Cubic CdLu3N from first principles

This crystal was modelled from MgSc3N (Pm-3m; itself a constructed crystal) by replacing Mg by Cd, then replacing Sc by Lu.

Structure relaxed by PBEsol in our DFT code. Relaxed separately: the hybrid HSE06 (our DFT code), the machine-learned potential MACE-MPA-0 and r2SCAN (our DFT code).

Computing times, on virtual CPUs of a shared AMD EPYC server
Method | k-points | One run
PBEsol (our DFT code) | 8×8×8 | 20 s on 1 CPU
r2SCAN (our DFT code) | 8×8×8 | 15 s on 1 CPU
TM (VASP) | 8×8×8 | not given
HSE06 (our DFT code) | 8×8×8 | 1.9 min on 8 CPUs
HISS (our DFT code) | 8×8×8 | 1.9 min on 8 CPUs
MACE-MPA-0 | n/a | under 1 s on 1 CPU
One run is the wall time to compute the 5-atom cell from scratch, at fixed geometry with those k-points, plus any analysis of its bands, orbitals and charges, which differs between methods.

HSE06 tends to make a metal's bands too wide and its moments too large, so a GGA is often nearer to measurement. The density of states is a broadened average over interpolated bands, and can be 20% or more from the value at the Fermi level itself.

The crystal is cubic (Pm-3m). Its primitive cell in POSCAR format:
CdLu3N
1.0
4.63 0 0
0 4.63 0
0 0 4.63
N Cd Lu
1 1 3
Direct
0.5 0.5 0.5
0 0 0
0 0.5 0.5
0.5 0 0.5
0.5 0.5 0

At 0 K, PBEsol finds no imaginary vibration at the zone centre, though MACE-MPA-0 finds it unstable, with imaginary vibration in a supercell of 40 atoms (down to 36i cm⁻¹).

Formation energy (eV/atom): PBEsol gives −0.929, HSE06 gives −0.946, MACE-MPA-0 gives −0.919, r2SCAN gives −1.013
Volume per atom (Å³): PBEsol gives 19.85, HSE06 gives 20.79, MACE-MPA-0 gives 20.67, r2SCAN gives 20.36
Bulk modulus (GPa): PBEsol gives 99, MACE-MPA-0 gives 91, r2SCAN gives 100
Density of states at E_F (states/eV per atom): PBEsol gives 0.84, HSE06 gives 0.13, r2SCAN gives 0.31
Shear modulus (GPa): PBEsol gives 72, MACE-MPA-0 gives 54, r2SCAN gives 79
Debye temperature from elasticity (K): PBEsol gives 312, MACE-MPA-0 gives 274, r2SCAN gives 327
Highest phonon at Γ (cm⁻¹): PBEsol gives 382, HSE06 gives 372, MACE-MPA-0 gives 324, r2SCAN gives 378

It has no band gap in PBEsol, and the states at the Fermi level are mainly Lu d. It has none in HSE06 or HISS either.